Relaxed point defects in SrAlSiN3 (Cc)

Each is one defect in a periodic cell, named by the atoms that it adds and removes. Nearby atoms may have rearranged, and its site needn't be the most stable one. Unless it was free, the lattice is the bulk crystal's, which may come from another functional.

Al in place of one N atom (Al13N35Si12Sr12, charge -4), loosely relaxed in r2SCAN:
72
Lattice="9.8646 0 0.0343 4.9323 -8.6437 0.0172 0.0181 0 -10.3157" pbc="T T T"
Sr 4.831 -1.656 -10.295
Sr 4.874 -7.584 -10.153
N 7.709 -3.672 -9.642
N 2.552 -0.584 -9.638
N 7.064 -6.328 -9.528
N 2.263 -3.247 -9.497
N 7.091 -0.768 -9.462
Al 12.365 -6.144 -9.155
Al 3.146 -0.788 -7.856
Si 6.767 -6.731 -7.779
Sr 4.73 -4.105 -7.77
Al 8.013 -3.809 -7.825
Si 11.506 -3.671 -7.773
N 9.812 -3.918 -7.727
N 4.934 -1.251 -7.73
Sr 9.734 -1.253 -7.732
Si 6.614 -0.94 -7.745
N 5.302 -7.549 -7.633
Sr 10.094 -6.764 -7.612
Al 13.466 -6.84 -7.223
N 7.92 -7.768 -7.075
N 7.449 -2.24 -6.988
N 2.153 -2.112 -6.952
N 7.037 -5.17 -6.949
N 12.114 -8.198 -6.722
N 12.13 -4.806 -6.73
Al 3.291 -5.067 -5.288
Al 8.14 -7.717 -5.241
Si 6.658 -4.896 -5.23
Sr 10.08 -4.65 -5.168
Al 8.085 -2.073 -5.232
Si 1.726 -1.983 -5.242
Sr 4.854 -1.811 -5.224
Si 11.616 -7.848 -5.071
N 5.035 -4.381 -5.065
N 9.894 -1.74 -5.092
Sr 4.937 -7.693 -4.97
N 9.944 -7.49 -4.999
N 7.678 -3.716 -4.482
N 2.587 -0.669 -4.511
N 7.097 -6.391 -4.354
N 12.421 -6.542 -4.253
N 2.317 -3.395 -4.336
N 7.17 -0.717 -4.282
Al 8.176 -3.786 -2.69
Si 11.659 -3.625 -2.655
Al 3.157 -0.825 -2.724
Si 6.666 -6.603 -2.624
N 9.988 -4.037 -2.559
Sr 5.054 -3.851 -2.635
N 4.954 -1.223 -2.603
Si 6.636 -0.919 -2.635
Sr 9.926 -6.795 -2.526
Al 13.039 -6.589 -2.481
Sr 9.809 -1.031 -2.53
N 4.995 -6.923 -2.448
N 7.61 -7.851 -1.941
N 12.626 -4.836 -1.947
N 7.543 -2.198 -1.905
N 12.065 -8.109 -1.763
N 7.221 -5.14 -1.778
N 2.182 -2.132 -1.769
Al 3.318 -4.544 -0.233
Al 8.036 -7.678 -0.113
N 9.846 -7.58 -0.057
Si 6.693 -4.813 -0.091
N 5.118 -4.173 -0.12
Al 8.055 -2.047 -0.1
Si 1.678 -1.863 -0.071
Si 11.574 -7.86 -0.032
Sr 9.954 -4.648 0.033
N 9.855 -1.623 -0.033

Al in place of one N atom (Al13N35Si12Sr12, charge +3, atomic moments summing to 0.4 μB), loosely relaxed in r2SCAN:
72
Lattice="9.8646 0 0.0343 4.9323 -8.6437 0.0172 0.0181 0 -10.3157" pbc="T T T"
N 5.062 -4.561 -10.295
N 9.935 -1.739 -10.256
N 12.518 -6.515 -9.685
N 7.635 -3.662 -9.561
N 2.597 -0.72 -9.62
N 7.2 -6.392 -9.46
N 2.347 -3.48 -9.509
N 7.189 -0.609 -9.484
Sr 5.295 -3.47 -7.991
Al 12.667 -6.745 -7.915
Si 6.866 -6.478 -7.765
Al 8.299 -3.739 -7.806
Si 11.76 -3.734 -7.797
N 4.969 -1.074 -7.752
Al 3.143 -0.873 -7.845
Si 6.664 -0.832 -7.809
Sr 9.735 -6.893 -7.693
N 10.104 -4.132 -7.68
Sr 9.929 -1.102 -7.711
N 2.932 -5.045 -7.144
N 7.556 -2.144 -7.076
N 7.409 -7.926 -7.009
N 11.976 -8.035 -6.877
Al 4.709 -5.838 -6.937
N 2.321 -2.293 -6.901
N 7.508 -5.142 -6.804
N 5.047 -4.846 -5.406
Al 8.058 -7.797 -5.203
Si 11.56 -7.808 -5.159
Si 6.787 -4.976 -5.182
Al 3.143 -4.923 -5.192
Si 1.737 -2.073 -5.227
Al 8.061 -2.051 -5.243
Sr 4.888 -1.781 -5.151
N 9.903 -1.835 -5.162
N 9.876 -7.511 -5.118
Sr 9.847 -4.693 -5.101
Sr 4.958 -7.88 -4.875
N 2.539 -0.752 -4.464
N 12.475 -6.531 -4.44
N 7.453 -3.624 -4.396
N 7.179 -6.415 -4.274
N 2.298 -3.52 -4.34
N 7.181 -0.64 -4.344
Al 3.137 -0.884 -2.688
Sr 9.835 -6.844 -2.561
Si 6.676 -6.641 -2.584
Al 13.013 -6.645 -2.619
Sr 5.002 -3.976 -2.564
N 9.933 -4.039 -2.56
Al 8.098 -3.77 -2.621
Si 11.63 -3.751 -2.594
N 4.966 -1.196 -2.628
Si 6.659 -0.882 -2.648
N 4.979 -6.947 -2.524
Sr 9.86 -1.222 -2.491
N 7.543 -7.927 -1.854
N 12.529 -5.014 -1.858
N 12.075 -8.048 -1.759
N 2.247 -2.272 -1.752
N 7.519 -2.161 -1.846
N 7.208 -5.176 -1.719
Al 8.094 -7.776 -0.081
Si 11.582 -7.812 -0.084
Al 3.235 -4.867 -0.107
Si 1.743 -2.028 -0.059
Al 8.091 -2.03 -0.053
Sr 4.87 -1.692 -0.14
Sr 4.97 -7.618 -0.05
N 9.911 -7.479 0.028
Si 6.719 -4.906 -0.044
Sr 9.957 -4.709 0.009

Al in place of one N atom (Al13N35Si12Sr12, charge +1, atomic moments summing to 0.4 μB), loosely relaxed in r2SCAN:
72
Lattice="9.8646 0 0.0343 4.9323 -8.6437 0.0172 0.0181 0 -10.3157" pbc="T T T"
N 9.94 -1.714 -10.272
Sr 4.989 -7.507 -10.217
N 12.454 -6.485 -9.638
N 7.521 -3.586 -9.582
N 2.615 -0.713 -9.641
N 7.329 -6.327 -9.501
N 2.338 -3.471 -9.494
N 7.202 -0.599 -9.474
Sr 4.999 -3.709 -7.94
Al 3.202 -0.865 -7.871
Al 12.721 -6.642 -7.814
Si 7.031 -6.488 -7.77
N 9.95 -3.866 -7.824
Al 8.167 -3.669 -7.825
Si 11.614 -3.67 -7.79
N 4.983 -1.241 -7.802
Si 6.636 -0.854 -7.801
Sr 9.88 -6.757 -7.709
Sr 9.869 -1.092 -7.684
N 7.742 -7.892 -7.074
N 12.253 -5.035 -6.975
N 7.533 -2.118 -7.022
N 11.908 -8.041 -6.892
Al 4.963 -6.35 -6.941
N 2.287 -2.24 -6.917
N 7.634 -5.128 -6.785
N 5.036 -4.911 -5.583
Al 3.142 -4.985 -5.306
Al 8.108 -7.779 -5.226
Si 11.581 -7.806 -5.165
Si 6.767 -4.997 -5.244
Sr 9.891 -4.658 -5.205
Si 1.765 -2.074 -5.223
Al 8.061 -2.067 -5.222
Sr 4.929 -1.794 -5.183
N 9.917 -1.881 -5.113
N 9.911 -7.484 -5.04
Sr 4.927 -7.985 -4.697
N 2.567 -0.743 -4.477
N 12.527 -6.56 -4.413
N 7.382 -3.629 -4.403
N 7.155 -6.421 -4.289
N 2.366 -3.527 -4.342
N 7.201 -0.644 -4.33
Al 8.092 -3.76 -2.661
Al 3.168 -0.877 -2.694
Sr 9.875 -6.799 -2.559
Si 6.692 -6.624 -2.58
Al 13.022 -6.643 -2.593
Sr 4.967 -4.008 -2.6
N 9.932 -4.026 -2.6
Si 11.635 -3.747 -2.624
N 4.987 -1.225 -2.618
Si 6.671 -0.877 -2.643
N 4.994 -6.906 -2.438
Sr 9.877 -1.212 -2.425
N 7.585 -7.908 -1.876
N 12.485 -5.021 -1.853
N 7.555 -2.148 -1.859
N 2.25 -2.269 -1.761
N 12.082 -8.045 -1.741
N 7.215 -5.145 -1.734
Al 8.127 -7.774 -0.091
Si 11.593 -7.799 -0.052
Al 3.179 -4.884 -0.105
Si 6.703 -4.886 -0.058
Si 1.753 -2.016 -0.058
Al 8.087 -1.994 -0.055
Sr 4.931 -1.749 -0.092
N 9.924 -7.498 0.029
Sr 9.884 -4.674 0.006
N 5.009 -4.623 -0.026

Al in place of one N atom (Al13N35Si12Sr12, charge +5, atomic moments summing to 0.4 μB), loosely relaxed in r2SCAN:
72
Lattice="9.8646 0 0.0343 4.9323 -8.6437 0.0172 0.0181 0 -10.3157" pbc="T T T"
N 9.964 -7.374 -10.239
N 4.798 -4.676 -10.135
N 7.407 -3.6 -9.557
N 2.588 -0.736 -9.628
N 2.18 -3.54 -9.521
N 7.219 -0.543 -9.478
N 7.096 -6.391 -9.443
Al 3.796 -5.621 -8.846
N 4.849 -6.814 -7.782
Al 8.111 -3.772 -7.793
Si 11.588 -3.731 -7.793
N 4.949 -1.056 -7.758
Al 3.112 -0.848 -7.821
Si 6.641 -0.837 -7.788
Sr 9.841 -6.864 -7.658
Si 6.638 -6.583 -7.747
N 9.931 -4.11 -7.697
Sr 9.817 -1.073 -7.718
Sr 5.179 -3.569 -7.556
N 12.681 -5.015 -7.258
N 7.416 -7.911 -6.962
N 7.488 -2.156 -7.047
N 7.172 -5.146 -6.865
N 2.248 -2.292 -6.942
N 12.024 -8.108 -6.827
Al 13.134 -6.733 -6.727
Si 1.694 -2.032 -5.265
Al 8.103 -7.752 -5.18
Si 6.673 -4.9 -5.175
Al 3.234 -4.749 -5.241
N 5.006 -4.484 -5.159
Al 8.051 -2.012 -5.24
N 9.879 -1.738 -5.184
Si 11.564 -7.861 -5.14
Sr 9.75 -4.668 -5.128
Sr 4.888 -1.681 -5.109
Sr 5.228 -7.814 -4.99
N 9.922 -7.455 -5.046
N 12.724 -6.564 -4.77
N 7.515 -3.605 -4.407
N 2.159 -3.51 -4.415
N 2.553 -0.75 -4.433
N 7.209 -6.348 -4.261
N 7.173 -0.622 -4.274
Al 13.118 -6.692 -2.768
Sr 5.088 -3.843 -2.725
Si 11.557 -3.806 -2.717
N 5.016 -7.058 -2.586
Si 6.67 -6.629 -2.583
Al 8.063 -3.774 -2.625
Sr 9.818 -1.245 -2.598
Al 3.156 -0.879 -2.631
Si 6.65 -0.871 -2.61
Sr 9.82 -6.817 -2.53
N 9.89 -4.052 -2.541
N 4.968 -1.144 -2.537
N 12.525 -5.083 -2.097
N 12.109 -7.992 -1.772
N 7.55 -7.91 -1.811
N 7.496 -2.159 -1.842
N 7.071 -5.132 -1.676
N 2.385 -2.454 -1.666
Al 3.111 -4.225 -0.612
Sr 5.03 -7.815 -0.153
Si 11.54 -7.874 -0.128
Al 8.043 -2.027 -0.069
Al 8.076 -7.742 -0.03
Si 6.587 -4.933 0.008
Sr 9.748 -4.644 0.029
Si 1.685 -2.024 -0.035
N 9.875 -1.77 0.004
Sr 4.93 -1.738 0.01

Al in place of one N atom (Al13N35Si12Sr12, charge -1, atomic moments summing to 0.4 μB), loosely relaxed in r2SCAN:
72
Lattice="9.8646 0 0.0343 4.9323 -8.6437 0.0172 0.0181 0 -10.3157" pbc="T T T"
Sr 5.125 -1.731 -10.29
Sr 5.137 -7.555 -10.194
N 2.772 -0.848 -9.674
N 12.668 -6.511 -9.611
N 7.476 -3.527 -9.645
N 2.172 -3.557 -9.487
Al 7.541 -6.109 -9.404
N 7.334 -0.595 -9.416
Al 13.021 -6.68 -7.757
Sr 4.973 -4.067 -7.797
Al 8.079 -3.81 -7.818
Si 11.586 -3.769 -7.757
Al 3.192 -0.911 -7.823
Si 6.711 -0.869 -7.765
Sr 9.852 -6.909 -7.709
N 9.901 -4.028 -7.667
N 5.024 -1.19 -7.722
Sr 9.877 -1.131 -7.693
N 4.917 -7.032 -7.475
Si 6.604 -6.709 -7.489
N 12.466 -5.055 -7.023
N 7.578 -2.157 -7.026
N 7.517 -8.036 -6.861
N 12.063 -8.039 -6.864
N 2.256 -2.304 -6.922
N 7.164 -5.138 -6.751
Al 3.146 -4.92 -5.269
Si 11.603 -7.786 -5.168
Sr 9.781 -4.71 -5.156
Si 1.745 -2.06 -5.223
Al 8.115 -2.004 -5.241
Sr 4.987 -1.817 -5.203
Al 8.103 -7.811 -5.126
Sr 4.922 -7.663 -5.05
N 9.921 -7.46 -5.073
Si 6.623 -4.874 -5.124
N 4.944 -4.543 -5.127
N 9.932 -1.707 -5.115
N 7.526 -3.568 -4.458
N 12.521 -6.531 -4.42
N 2.181 -3.559 -4.359
N 2.663 -0.828 -4.445
N 7.127 -6.386 -4.312
N 7.189 -0.619 -4.331
Sr 4.746 -3.82 -2.665
Al 8.054 -3.687 -2.694
Al 3.207 -0.89 -2.687
Si 6.663 -6.571 -2.619
Al 13.073 -6.646 -2.613
N 9.855 -4.06 -2.567
Si 11.534 -3.763 -2.638
N 5.025 -1.169 -2.576
Si 6.709 -0.85 -2.632
N 5.003 -6.983 -2.482
Sr 9.998 -6.804 -2.534
Sr 9.906 -1.049 -2.514
N 7.655 -7.867 -1.975
N 12.367 -5.071 -1.873
N 6.958 -4.968 -1.947
N 7.614 -2.088 -1.858
N 2.242 -2.3 -1.794
N 12.203 -8.054 -1.74
Si 6.416 -4.644 -0.293
Al 8.322 -7.953 -0.223
N 4.794 -4.192 -0.184
Al 3.108 -4.853 -0.142
Si 1.79 -2.076 -0.073
Al 8.171 -1.962 -0.07
Si 11.776 -7.809 -0.033
N 10.108 -7.621 -0.021
Sr 9.877 -4.636 0
N 9.985 -1.692 0.029

Al in place of one Sr atom (Al13N36Si12Sr11, charge +1), loosely relaxed in r2SCAN:
72
Lattice="9.8646 0 0.0343 4.9323 -8.6437 0.0172 0.0181 0 -10.3157" pbc="T T T"
N 5.01 -4.73 -10.264
N 9.999 -7.395 -10.218
N 9.953 -1.832 -10.25
Al 4.932 -6.65 -9.963
N 12.802 -6.607 -9.73
N 7.028 -6.457 -9.59
N 7.557 -3.637 -9.598
N 2.716 -0.793 -9.642
N 2.273 -3.538 -9.493
N 7.161 -0.656 -9.477
N 4.995 -6.937 -7.984
Al 13.027 -6.667 -7.822
Si 6.693 -6.643 -7.819
Al 8.115 -3.759 -7.799
Si 11.603 -3.761 -7.763
Sr 9.885 -1.022 -7.849
Al 3.18 -0.899 -7.828
Si 6.68 -0.876 -7.777
Sr 9.876 -6.85 -7.661
N 9.925 -4.109 -7.713
Sr 4.941 -3.907 -7.698
N 4.997 -1.182 -7.692
N 7.533 -7.913 -7.033
N 12.5 -5.062 -7.036
N 7.582 -2.145 -7.038
N 12.122 -8.028 -6.89
N 7.154 -5.179 -6.928
N 2.23 -2.284 -6.934
Al 8.104 -7.769 -5.203
Si 11.623 -7.792 -5.163
Sr 4.954 -7.663 -5.179
Al 3.172 -4.925 -5.248
Si 6.661 -4.937 -5.201
N 4.985 -4.598 -5.169
Si 1.738 -2.022 -5.227
Al 8.121 -2.011 -5.236
N 9.936 -7.418 -5.106
Sr 9.885 -4.664 -5.132
Sr 4.947 -1.822 -5.148
N 9.93 -1.67 -5.108
N 7.573 -3.657 -4.477
N 2.663 -0.761 -4.491
N 12.599 -6.564 -4.4
N 2.245 -3.515 -4.363
N 7.06 -6.427 -4.289
N 7.146 -0.648 -4.342
Al 8.138 -3.73 -2.682
Al 3.203 -0.891 -2.69
N 9.934 -4.083 -2.569
Sr 4.963 -3.957 -2.614
Si 11.601 -3.722 -2.633
N 5.001 -1.268 -2.559
Si 6.67 -0.888 -2.639
Sr 9.928 -6.797 -2.537
Al 13.066 -6.664 -2.547
Si 6.698 -6.636 -2.529
Sr 9.895 -0.939 -2.351
N 5.017 -6.924 -2.138
N 7.689 -7.893 -1.915
N 12.501 -5.002 -1.885
N 7.594 -2.135 -1.874
N 12.061 -8.054 -1.757
N 2.242 -2.261 -1.767
N 7.212 -5.114 -1.748
Al 3.126 -4.851 -0.152
Al 8.116 -7.81 -0.099
Si 11.664 -7.827 -0.052
Si 6.722 -4.885 -0.088
Si 1.76 -2.042 -0.062
Al 8.109 -2.008 -0.069
Sr 9.852 -4.623 -0.001
Sr 4.961 -1.829 0.009

Si in place of one N atom (Al12N35Si13Sr12, charge +1), loosely relaxed in r2SCAN:
72
Lattice="9.8646 0 0.0343 4.9323 -8.6437 0.0172 0.0181 0 -10.3157" pbc="T T T"
N 9.945 -7.458 -10.275
N 9.944 -1.691 -10.269
Sr 4.976 -7.509 -10.247
N 12.487 -6.484 -9.613
N 7.518 -3.581 -9.582
N 2.635 -0.714 -9.637
N 7.259 -6.339 -9.477
N 2.324 -3.47 -9.479
N 7.204 -0.592 -9.471
Sr 4.951 -3.712 -7.931
Al 3.212 -0.852 -7.863
Al 12.752 -6.552 -7.785
N 9.922 -3.825 -7.826
Al 8.144 -3.658 -7.824
Si 11.583 -3.651 -7.779
N 4.998 -1.198 -7.78
Si 6.654 -0.834 -7.791
Sr 9.904 -6.775 -7.702
Si 7.012 -6.499 -7.737
Sr 9.862 -1.074 -7.658
N 7.762 -7.88 -7.076
Si 4.977 -6.397 -6.977
N 7.529 -2.109 -7.01
N 11.988 -8.017 -6.891
N 12.168 -5.017 -6.933
N 2.289 -2.228 -6.912
N 7.603 -5.127 -6.797
N 5.029 -4.978 -5.657
Al 3.13 -4.991 -5.306
Si 6.762 -5.009 -5.251
Al 8.117 -7.78 -5.226
Si 11.603 -7.801 -5.165
Sr 9.894 -4.658 -5.216
Si 1.771 -2.072 -5.214
Al 8.058 -2.066 -5.213
Sr 4.941 -1.77 -5.175
N 9.926 -7.502 -5.054
N 9.919 -1.893 -5.103
Sr 4.932 -7.971 -4.698
N 2.571 -0.739 -4.469
N 12.519 -6.549 -4.396
N 7.336 -3.626 -4.402
N 7.172 -6.415 -4.284
N 2.387 -3.523 -4.331
N 7.212 -0.637 -4.319
Al 8.084 -3.758 -2.661
Al 3.169 -0.869 -2.682
Sr 9.883 -6.799 -2.559
Si 6.697 -6.613 -2.572
Al 13.024 -6.632 -2.587
Sr 4.958 -3.991 -2.579
N 9.927 -4.021 -2.609
Si 11.633 -3.745 -2.619
N 4.991 -1.204 -2.603
Si 6.677 -0.866 -2.631
N 4.998 -6.879 -2.433
Sr 9.878 -1.21 -2.436
N 7.583 -7.9 -1.864
N 7.559 -2.143 -1.856
N 12.468 -5.021 -1.838
N 2.251 -2.267 -1.754
N 12.093 -8.035 -1.724
N 7.219 -5.14 -1.717
Al 8.122 -7.759 -0.076
Al 3.174 -4.872 -0.098
Si 1.755 -2.007 -0.05
Al 8.091 -1.985 -0.052
Sr 4.945 -1.739 -0.073
Si 11.598 -7.782 -0.036
Si 6.683 -4.876 -0.046
Sr 9.875 -4.653 0.011
N 4.997 -4.581 -0.038

Si in place of one N atom (Al12N35Si13Sr12, charge +3), loosely relaxed in r2SCAN:
72
Lattice="9.8646 0 0.0343 4.9323 -8.6437 0.0172 0.0181 0 -10.3157" pbc="T T T"
N 9.93 -7.458 -10.28
N 9.932 -1.727 -10.252
N 12.543 -6.528 -9.651
N 7.659 -3.666 -9.553
N 2.588 -0.704 -9.623
N 7.183 -6.378 -9.456
N 2.361 -3.462 -9.524
N 7.172 -0.615 -9.476
Sr 5.323 -3.496 -7.97
Al 12.708 -6.779 -7.867
Si 6.88 -6.402 -7.758
Al 8.341 -3.726 -7.802
Si 11.789 -3.711 -7.816
Al 3.127 -0.853 -7.846
Si 6.645 -0.833 -7.802
Sr 9.741 -6.887 -7.689
N 10.146 -4.144 -7.683
N 4.948 -1.082 -7.746
Sr 9.925 -1.069 -7.699
N 3.003 -5.023 -7.178
N 7.559 -2.141 -7.077
N 7.344 -7.894 -7.009
Si 4.733 -5.937 -7.003
N 11.931 -8.043 -6.866
N 2.309 -2.273 -6.906
N 7.604 -5.136 -6.782
N 5.073 -5.006 -5.519
Al 8.034 -7.801 -5.204
Si 11.537 -7.819 -5.155
Al 3.156 -4.961 -5.226
Si 6.821 -5.005 -5.198
Si 1.733 -2.083 -5.231
Al 8.046 -2.059 -5.24
N 9.894 -1.867 -5.156
N 9.852 -7.54 -5.108
Sr 9.857 -4.705 -5.104
Sr 4.872 -1.751 -5.145
Sr 4.923 -7.871 -4.876
N 2.521 -0.756 -4.461
N 12.435 -6.528 -4.434
N 7.385 -3.622 -4.389
N 2.336 -3.536 -4.356
N 7.201 -6.413 -4.258
N 7.177 -0.641 -4.334
Al 3.127 -0.877 -2.683
Sr 9.826 -6.848 -2.56
Si 6.673 -6.631 -2.581
Al 12.998 -6.636 -2.613
N 9.931 -4.032 -2.584
Al 8.09 -3.768 -2.625
Si 11.633 -3.753 -2.602
N 4.959 -1.185 -2.615
Si 6.654 -0.88 -2.636
N 4.972 -6.917 -2.532
Sr 4.996 -3.969 -2.545
Sr 9.853 -1.225 -2.503
N 7.526 -7.923 -1.844
N 12.514 -5.013 -1.84
N 2.236 -2.267 -1.762
N 7.516 -2.162 -1.842
N 12.077 -8.045 -1.746
N 7.213 -5.171 -1.715
Al 8.091 -7.76 -0.075
Si 11.585 -7.805 -0.068
Sr 4.978 -7.625 -0.072
Al 3.243 -4.871 -0.091
Si 1.74 -2.015 -0.065
Sr 4.855 -1.694 -0.118
Si 6.724 -4.894 -0.043
Sr 9.974 -4.702 -0.001
N 5.052 -4.533 0.011
Al 8.088 -2.027 -0.047

Si in place of one N atom (Al12N35Si13Sr12, charge +5), loosely relaxed in r2SCAN:
72
Lattice="9.8646 0 0.0343 4.9323 -8.6437 0.0172 0.0181 0 -10.3157" pbc="T T T"
Si 6.628 -4.946 -10.268
N 9.999 -7.36 -10.234
N 4.808 -4.823 -9.985
N 2.578 -0.726 -9.654
N 2.158 -3.505 -9.604
N 7.402 -3.594 -9.546
N 7.21 -0.544 -9.468
N 7.143 -6.394 -9.425
Si 3.804 -5.846 -8.875
Si 11.599 -3.741 -7.871
N 4.846 -6.822 -7.8
Al 8.102 -3.767 -7.782
N 4.947 -1.056 -7.759
Al 3.108 -0.853 -7.841
Si 6.641 -0.839 -7.788
Sr 9.868 -6.857 -7.675
Si 6.675 -6.578 -7.743
N 9.941 -4.122 -7.709
Sr 9.819 -1.087 -7.743
Sr 5.122 -3.584 -7.568
N 12.733 -5.069 -7.458
N 7.421 -7.91 -6.97
N 2.27 -2.332 -6.966
N 7.488 -2.152 -7.038
N 7.15 -5.137 -6.857
N 12.039 -8.11 -6.814
Al 13.114 -6.706 -6.695
Si 1.706 -2.033 -5.284
Al 8.114 -7.738 -5.19
Si 6.677 -4.884 -5.158
Al 8.06 -2.002 -5.243
N 9.891 -1.735 -5.201
Si 11.56 -7.869 -5.138
N 9.93 -7.437 -5.052
Al 3.264 -4.744 -5.103
Sr 9.755 -4.655 -5.115
N 5.01 -4.466 -5.124
Sr 4.895 -1.676 -5.119
Sr 5.239 -7.824 -5.003
N 12.718 -6.548 -4.781
N 2.566 -0.733 -4.477
N 7.523 -3.59 -4.401
N 2.15 -3.499 -4.405
N 7.208 -6.336 -4.263
N 7.185 -0.611 -4.259
Al 13.122 -6.681 -2.746
Sr 5.058 -3.773 -2.658
Si 11.55 -3.738 -2.682
Al 3.125 -0.84 -2.661
N 5.015 -7.049 -2.599
Si 6.666 -6.603 -2.587
Al 8.049 -3.769 -2.612
Sr 9.776 -1.24 -2.603
Si 6.636 -0.85 -2.596
Sr 9.843 -6.817 -2.521
N 9.882 -4.067 -2.531
N 4.95 -1.106 -2.54
N 12.554 -5.032 -2.1
N 12.13 -7.981 -1.753
N 7.575 -7.857 -1.82
N 2.261 -2.318 -1.771
N 7.457 -2.157 -1.831
N 7.023 -5.109 -1.655
Al 3.066 -4.58 -0.438
Sr 5.087 -7.854 -0.189
Si 11.6 -7.822 -0.086
Si 1.677 -2.013 -0.109
Al 8.028 -2.011 -0.063
Al 8.117 -7.739 -0.039
Sr 9.718 -4.635 0.025
N 9.856 -1.762 -0.003
Sr 4.9 -1.736 0.007

Si in place of one N atom (Al12N35Si13Sr12, charge +7), loosely relaxed in r2SCAN:
72
Lattice="9.8646 0 0.0343 4.9323 -8.6437 0.0172 0.0181 0 -10.3157" pbc="T T T"
N 9.958 -7.377 -10.268
Sr 4.874 -1.831 -10.262
N 4.75 -4.821 -10.076
N 7.37 -3.604 -9.567
N 2.133 -3.495 -9.604
N 2.572 -0.741 -9.637
N 7.21 -0.53 -9.508
N 7.13 -6.414 -9.44
Si 4.074 -5.604 -8.742
Si 11.587 -3.738 -7.898
N 4.885 -6.775 -7.811
Al 8.115 -3.782 -7.805
N 4.96 -1.039 -7.775
Al 3.112 -0.869 -7.834
Si 6.653 -0.828 -7.799
Sr 9.868 -6.887 -7.686
Si 6.724 -6.589 -7.745
N 12.704 -5.127 -7.656
N 9.945 -4.139 -7.733
Sr 9.836 -1.105 -7.737
Sr 5.192 -3.48 -7.435
N 7.497 -2.157 -7.075
N 7.418 -7.937 -6.971
N 2.299 -2.371 -6.967
N 7.176 -5.153 -6.863
N 12.072 -8.104 -6.845
Al 13.102 -6.671 -6.714
Si 1.713 -2.06 -5.294
Al 8.066 -2.032 -5.266
Si 11.565 -7.899 -5.164
Al 8.11 -7.773 -5.195
Si 6.706 -4.936 -5.157
Sr 9.776 -4.675 -5.158
N 9.899 -1.773 -5.226
N 9.931 -7.487 -5.08
N 5.025 -4.528 -5.127
Sr 4.869 -1.649 -5.084
Sr 5.227 -7.852 -5.027
Al 3.31 -4.802 -4.857
N 12.71 -6.576 -4.798
N 2.56 -0.769 -4.457
N 7.531 -3.623 -4.418
N 2.154 -3.511 -4.4
N 7.219 -6.381 -4.262
N 7.188 -0.643 -4.289
Al 13.125 -6.735 -2.747
Sr 5.188 -3.77 -2.686
Si 11.546 -3.796 -2.711
N 5.008 -7.1 -2.605
Sr 9.792 -6.823 -2.581
Si 6.658 -6.663 -2.599
Al 8.083 -3.798 -2.64
Sr 9.816 -1.271 -2.637
Al 3.144 -0.893 -2.646
Si 6.649 -0.897 -2.637
N 9.897 -4.094 -2.536
N 4.968 -1.135 -2.515
N 12.592 -5.073 -2.15
N 7.481 -2.189 -1.867
N 12.108 -8.012 -1.788
N 7.539 -7.931 -1.821
N 7.061 -5.16 -1.678
N 2.383 -2.458 -1.69
Al 3.06 -4.248 -0.615
Si 11.422 -8.043 -0.234
Sr 5.044 -7.879 -0.198
Al 8.077 -7.773 -0.055
Si 1.657 -2.004 -0.082
Al 8.03 -2.039 -0.1
Si 6.664 -4.979 0.005
Sr 9.734 -4.665 0.004
N 9.848 -1.76 -0.033

Si in place of one N atom (Al12N35Si13Sr12, charge -1), relaxed in r2SCAN:
72
Lattice="9.8646 0 0.0343 4.9323 -8.6437 0.0172 0.0181 0 -10.3157" pbc="T T T"
Sr 5.152 -1.778 -10.279
Sr 5.046 -7.542 -10.226
N 2.808 -0.899 -9.664
N 12.603 -6.494 -9.594
N 7.428 -3.388 -9.632
N 2.164 -3.57 -9.496
Si 7.537 -6.241 -9.419
N 7.333 -0.554 -9.411
Al 8.056 -3.818 -7.851
Al 13.026 -6.655 -7.759
Si 11.574 -3.767 -7.763
Al 3.202 -0.904 -7.82
Si 6.724 -0.857 -7.755
Sr 9.867 -6.89 -7.728
Sr 4.947 -4.014 -7.747
N 9.889 -4.034 -7.683
N 5.034 -1.169 -7.707
Sr 9.879 -1.12 -7.695
N 4.946 -6.968 -7.537
Si 6.635 -6.66 -7.511
N 12.464 -5.04 -7.009
N 7.584 -2.151 -7.015
N 7.518 -8.004 -6.882
N 12.097 -8.028 -6.853
N 2.255 -2.298 -6.93
N 7.14 -5.114 -6.747
Al 3.145 -4.908 -5.25
Si 11.612 -7.779 -5.167
Sr 9.785 -4.702 -5.159
Si 1.753 -2.055 -5.228
Al 8.12 -1.999 -5.232
Sr 5.004 -1.815 -5.178
Al 8.113 -7.801 -5.139
Sr 4.929 -7.63 -5.078
N 9.93 -7.453 -5.081
Si 6.628 -4.866 -5.113
N 4.946 -4.544 -5.092
N 9.94 -1.695 -5.116
N 2.679 -0.822 -4.458
N 12.524 -6.523 -4.415
N 7.527 -3.566 -4.431
N 2.183 -3.548 -4.357
N 7.151 -6.373 -4.299
N 7.196 -0.608 -4.327
Al 8.084 -3.692 -2.672
Al 3.228 -0.91 -2.695
Si 6.689 -6.581 -2.604
Al 13.081 -6.641 -2.617
N 9.883 -4.069 -2.558
Sr 4.817 -3.873 -2.604
Si 11.561 -3.765 -2.63
N 5.044 -1.195 -2.568
Si 6.726 -0.845 -2.629
N 5.019 -6.963 -2.498
Sr 9.986 -6.806 -2.532
Sr 9.946 -1.043 -2.529
N 7.656 -7.898 -1.983
N 12.422 -5.057 -1.871
N 7.046 -5.005 -1.859
N 7.651 -2.073 -1.869
N 2.261 -2.305 -1.789
N 12.199 -8.038 -1.73
Al 8.281 -8.009 -0.226
Si 6.548 -4.644 -0.184
Al 3.122 -4.864 -0.12
N 4.873 -4.351 -0.084
Si 1.795 -2.083 -0.071
Al 8.178 -1.904 -0.077
Si 11.735 -7.792 -0.027
N 10.066 -7.623 -0.035
Sr 9.824 -4.647 0.017
N 9.996 -1.661 0.029
